Relaxed structures: R-3 BaSnF6(11-20) on R-3 ZnPtF6(12-32)

2 cells of BaSnF6(11-20) on 1 of ZnPtF6(12-32), with [0001] along [2-201]; the film is strained by +0.1% and −1.7% in the plane and +0.8% along its normal. The learned potential PET-MAD placed the film on the substrate, for up to three pairs of terminations. DFT then relaxed up to 6 Å on each side of the interface, with the rest of the substrate held and the rest of the film rigid, and the same atoms of each slab alone.

The interface (10 Ba, 132 F, 12 Pt, 10 Sn and 12 Zn atoms), relaxed in r2SCAN+rVV10:
176
Lattice="7.2705 0 0 2.5745 8.372 0 0 0 51.84" pbc="T T F"
F 2.736 4.718 6.82
F 2.331 7.39 6.764
F 7.511 5.755 7.437
Pt 2.107 6.01 8.031
F 6.152 8.159 8.195
F 3.193 2.418 8.419
Zn 5.889 6.264 8.394
F 3.979 6.233 8.622
F 1.095 0.754 8.889
F 8.678 7.393 9.303
F 1.829 4.603 9.407
Pt 2.902 0.978 9.601
Zn 6.599 0.844 9.761
F 6.859 2.808 9.899
F 6.596 5.555 10.023
F 4.714 1.176 10.289
F 4.438 3.971 10.44
F 5.226 7.774 10.82
F 2.221 2.171 10.959
Zn 2.564 4.138 11.19
Pt 6.207 4.086 11.24
F 2.948 6.084 11.508
F 7.309 0.449 11.55
F 7.986 4.261 12.005
F 7.715 7.165 12.016
F 5.839 2.632 12.465
F 5.538 5.394 12.508
Zn 5.843 7.381 12.735
Pt 9.496 7.365 12.785
F 3.278 3.695 13.05
F 3.641 0.949 13.06
F 4.006 7.583 13.525
F 1.143 2.036 13.562
F 6.203 0.299 14.027
F 1.871 5.924 14.037
Pt 2.928 2.256 14.322
Zn 6.563 2.256 14.322
F 6.923 4.215 14.617
F 6.56 6.961 14.607
F 4.713 2.477 15.082
F 4.425 5.302 15.119
F 2.578 0.818 15.595
F 2.215 3.564 15.584
Zn 2.575 5.522 15.879
Pt 6.21 5.522 15.879
F 7.267 1.855 16.164
F 2.934 7.48 16.174
F 7.995 5.743 16.64
F 5.132 0.195 16.677
F 5.496 6.83 17.142
F 5.86 4.083 17.152
Zn 3.282 0.416 17.437
Pt 6.917 0.416 17.437
F 3.641 2.374 17.732
F 3.278 5.12 17.722
F 1.431 0.636 18.197
F 1.143 3.461 18.234
F 6.203 1.724 18.699
F 9.141 7.349 18.709
Pt 2.928 3.681 18.994
Zn 6.563 3.681 18.994
F 3.985 0.014 19.279
F 6.923 5.639 19.289
F 4.713 3.902 19.754
F 4.425 6.727 19.791
F 2.578 2.243 20.267
F 2.215 4.989 20.257
Pt 6.205 6.946 20.529
Zn 2.584 6.936 20.589
F 0.339 0.538 20.858
F 7.254 3.272 20.854
F 7.981 7.15 21.298
F 5.179 1.642 21.357
F 5.822 5.489 21.755
F 5.493 8.245 21.782
Zn 3.303 1.835 22.088
Pt 6.951 1.841 22.134
F 3.623 3.788 22.429
F 3.239 6.502 22.429
F 1.46 2.036 22.883
F 8.382 4.822 23.045
F 6.677 0.414 23.43
F 6.296 3.133 23.453
Zn 6.481 5.095 23.563
Pt 2.919 5.035 23.739
F 4.104 1.355 23.807
F 6.957 6.925 24.005
F 4.729 5.237 24.457
F 4.498 8.158 24.488
F 2.58 3.67 25.008
F 2.232 6.287 25.07
Pt 3.736 0.007 25.179
Zn 2.677 8.191 25.197
F 5.547 0.215 25.842
F 3.166 1.4 26.348
F 5.997 7.152 26.614
F 0.756 0.243 26.981
F 6.275 4.41 27.306
F 3.621 5.776 27.66
F 5.818 1.744 27.893
F 3.619 3.258 28.386
F 8.514 7.437 28.369
Sn 7.123 0.601 28.747
Sn 4.918 4.724 28.687
Ba 8.559 4.778 28.826
Ba 3.573 0.556 28.869
F 1.185 2.045 28.951
F 6.106 6.235 29.208
F 3.742 7.87 29.695
F 6.099 3.653 29.877
F 3.736 5.141 30.253
F 6.069 0.882 30.385
F 3.646 2.263 30.984
F 8.57 6.445 30.979
F 1.229 3.718 31.368
F 6.12 7.923 31.419
F 1.214 1.147 32.018
F 6.131 5.338 32.065
Ba 3.721 6.812 32.435
Sn 2.433 2.629 32.491
Ba 6.06 2.655 32.464
Sn 7.355 6.821 32.492
F 3.644 4.132 32.899
F 8.567 8.318 32.899
F 3.667 1.539 33.568
F 8.59 5.725 33.568
F 1.207 2.983 33.989
F 6.13 7.169 33.989
F 1.199 0.176 34.654
F 6.121 4.362 34.654
F 6.006 1.619 35.075
F 3.658 5.805 35.075
F 3.681 3.217 35.744
F 8.604 7.403 35.744
Ba 3.606 0.536 36.166
Sn 7.242 0.534 36.166
Sn 4.894 4.72 36.166
Ba 8.529 4.722 36.166
F 1.183 2.039 36.588
F 6.106 6.225 36.588
F 6.129 3.632 37.257
F 3.781 7.818 37.257
F 6.016 0.89 37.678
F 3.668 5.076 37.678
F 3.66 2.269 38.343
F 8.582 6.455 38.343
F 1.197 3.712 38.764
F 6.12 7.898 38.764
F 1.22 1.124 39.433
F 6.143 5.31 39.433
Sn 2.436 2.625 39.841
Sn 7.358 6.811 39.841
Ba 6.07 2.629 39.916
Ba 3.722 6.815 39.916
F 3.666 4.1 40.298
F 8.589 8.286 40.298
F 3.652 1.511 40.93
F 8.574 5.697 40.93
F 1.231 2.99 41.363
F 6.154 7.176 41.363
F 1.152 0.193 42.124
F 6.075 4.379 42.124
F 6.059 1.611 42.492
F 3.711 5.797 42.492
F 3.727 3.183 43.234
F 8.649 7.369 43.234
Ba 3.596 0.51 43.463
Ba 8.518 4.696 43.463
Sn 7.237 0.561 43.695
Sn 4.889 4.747 43.695
F 1.194 2.089 44.069
F 6.117 6.275 44.069
F 6.213 3.752 44.729
F 3.865 7.938 44.729
F 5.855 0.855 45.051
F 3.507 5.041 45.051

The strained slab of R-3 BaSnF6(11-20) alone (10 Ba, 60 F and 10 Sn atoms), relaxed in r2SCAN+rVV10:
80
Lattice="7.2705 0 0 2.5745 8.372 0 0 0 32" pbc="T T F"
F 1.346 0.2 7.141
F 6.269 4.385 7.141
F 5.931 1.5 7.472
F 3.584 5.686 7.471
F 3.677 3.159 8.132
F 8.6 7.345 8.132
Sn 7.248 0.5 8.504
Sn 4.901 4.686 8.504
Ba 3.612 0.547 8.711
Ba 8.535 4.734 8.711
F 1.145 2.062 8.944
F 6.068 6.248 8.944
F 6.084 3.635 9.696
F 3.736 7.821 9.695
F 6.062 0.871 10.065
F 3.714 5.058 10.065
F 3.639 2.247 10.807
F 8.561 6.433 10.807
F 1.225 3.728 11.237
F 6.147 7.914 11.237
F 1.21 1.143 11.88
F 6.133 5.329 11.879
Sn 2.438 2.619 12.33
Ba 6.073 2.617 12.267
Ba 3.725 6.803 12.267
Sn 7.361 6.804 12.33
F 3.651 4.119 12.733
F 8.574 8.305 12.733
F 3.674 1.526 13.402
F 8.597 5.712 13.402
F 1.214 2.97 13.823
F 6.136 7.156 13.823
F 1.205 0.164 14.488
F 6.128 4.35 14.488
F 6.013 1.606 14.909
F 3.665 5.792 14.909
F 3.688 3.204 15.578
F 8.611 7.39 15.578
Ba 3.613 0.523 16
Sn 7.249 0.521 16.001
Sn 4.901 4.708 16.001
Ba 8.536 4.71 16
F 1.19 2.026 16.422
F 6.112 6.212 16.422
F 6.136 3.619 17.091
F 3.788 7.805 17.091
F 6.023 0.877 17.513
F 3.675 5.063 17.513
F 3.667 2.257 18.177
F 8.589 6.443 18.177
F 1.204 3.699 18.598
F 6.126 7.885 18.598
F 1.227 1.111 19.267
F 6.149 5.297 19.267
Sn 2.443 2.612 19.675
Sn 7.365 6.798 19.675
Ba 6.077 2.616 19.751
Ba 3.729 6.802 19.751
F 3.673 4.087 20.132
F 8.596 8.273 20.132
F 3.659 1.499 20.765
F 8.581 5.685 20.765
F 1.238 2.977 21.197
F 6.161 7.163 21.197
F 1.159 0.18 21.958
F 6.082 4.366 21.958
F 6.066 1.599 22.326
F 3.718 5.785 22.326
F 3.734 3.171 23.069
F 8.656 7.356 23.069
Ba 3.603 0.497 23.297
Ba 8.525 4.683 23.297
Sn 7.244 0.548 23.529
Sn 4.896 4.734 23.529
F 1.201 2.077 23.903
F 6.124 6.263 23.903
F 6.22 3.74 24.563
F 3.872 7.926 24.563
F 5.862 0.843 24.886
F 3.514 5.029 24.886
